Relaxed structures: C2/m CuAl(10-1) on Pmc21 AlGaN2(010) [wurtzite (10-10)]

2 cells of CuAl(10-1) on 5 of AlGaN2(010), with [010] along [201]; the film is strained by +1.0% and −0.6% in the plane and −0.1% along its normal. The learned potential PET-MAD placed the film on the substrate, for up to three pairs of terminations. DFT then relaxed up to 6 Å on each side of the interface, with the rest of the substrate held and the rest of the film rigid, and the same atoms of each slab alone.

The strained slab of C2/m CuAl(10-1) alone (40 Al and 40 Cu atoms), relaxed in r2SCAN+rVV10:
80
Lattice="-6.2829 5.0877 0 -3.1415 -10.1755 0 0 0 26.88" pbc="T T F"
Cu -4.752 -3.432 6.966
Cu -7.893 -0.888 6.966
Al -3.208 -7.927 7.39
Al -6.35 -5.383 7.39
Al -2.432 -3.79 7.686
Al -5.573 -1.246 7.686
Cu -3.963 -5.657 7.756
Cu -7.104 -3.113 7.756
Cu -5.558 -7.607 7.967
Cu -8.699 -5.063 7.967
Cu -0.905 -1.959 8.198
Cu -4.046 0.585 8.198
Al -1.672 0.295 8.577
Al -4.813 2.838 8.577
Cu -3.339 -1.727 8.795
Cu -6.48 0.817 8.795
Al -4.932 -3.65 9.302
Al -8.074 -1.106 9.302
Al -4.576 -6.417 9.965
Al -7.717 -3.873 9.965
Cu -3.105 1.73 10.206
Cu -6.246 4.274 10.206
Al -1.716 -2.946 10.387
Al -4.857 -0.402 10.387
Cu -2.41 -0.608 11.081
Cu -5.551 1.935 11.081
Al -4.013 -8.912 11.19
Al -7.154 -6.368 11.19
Cu -3.995 -2.538 11.302
Cu -7.137 0.006 11.302
Cu -2.496 -7.076 11.459
Cu -5.638 -4.533 11.459
Al -3.218 -4.773 12.024
Al -6.359 -2.229 12.024
Cu -4.917 -6.829 12.374
Cu -8.059 -4.285 12.374
Al -3.425 1.328 12.589
Al -6.567 3.872 12.589
Al -3.058 -1.382 13.34
Al -6.199 1.162 13.34
Cu -4.708 -3.403 13.555
Cu -7.849 -0.859 13.555
Al -3.256 -7.99 13.872
Al -6.397 -5.446 13.872
Cu -5.6 -7.662 14.628
Cu -3.968 -5.685 14.55
Cu -8.741 -5.118 14.628
Cu -7.109 -3.141 14.55
Al -2.462 -3.853 14.669
Al -5.604 -1.309 14.669
Cu -0.946 -2.01 14.809
Cu -4.087 0.534 14.809
Al -1.63 0.336 15.432
Al -4.772 2.88 15.432
Cu -3.377 -1.785 15.716
Cu -6.519 0.759 15.716
Al -5.03 -3.793 15.996
Al -8.171 -1.249 15.996
Al -4.669 -6.552 16.699
Al -7.811 -4.008 16.699
Cu -3.131 1.69 16.933
Cu -6.273 4.234 16.933
Al -1.698 -2.934 17.308
Al -4.84 -0.39 17.308
Cu -2.402 -0.604 17.703
Cu -5.544 1.94 17.703
Cu -4.071 -2.638 18.046
Cu -7.213 -0.094 18.046
Cu -2.543 -7.148 18.186
Cu -5.685 -4.604 18.186
Al -4.072 -9.008 18.32
Al -7.213 -6.464 18.32
Al -3.294 -4.873 18.659
Al -6.435 -2.33 18.659
Cu -4.958 -6.898 19.08
Cu -8.1 -4.354 19.08
Al -3.464 1.245 19.423
Al -6.606 3.789 19.423
Al -3.02 -1.444 19.902
Al -6.161 1.099 19.902
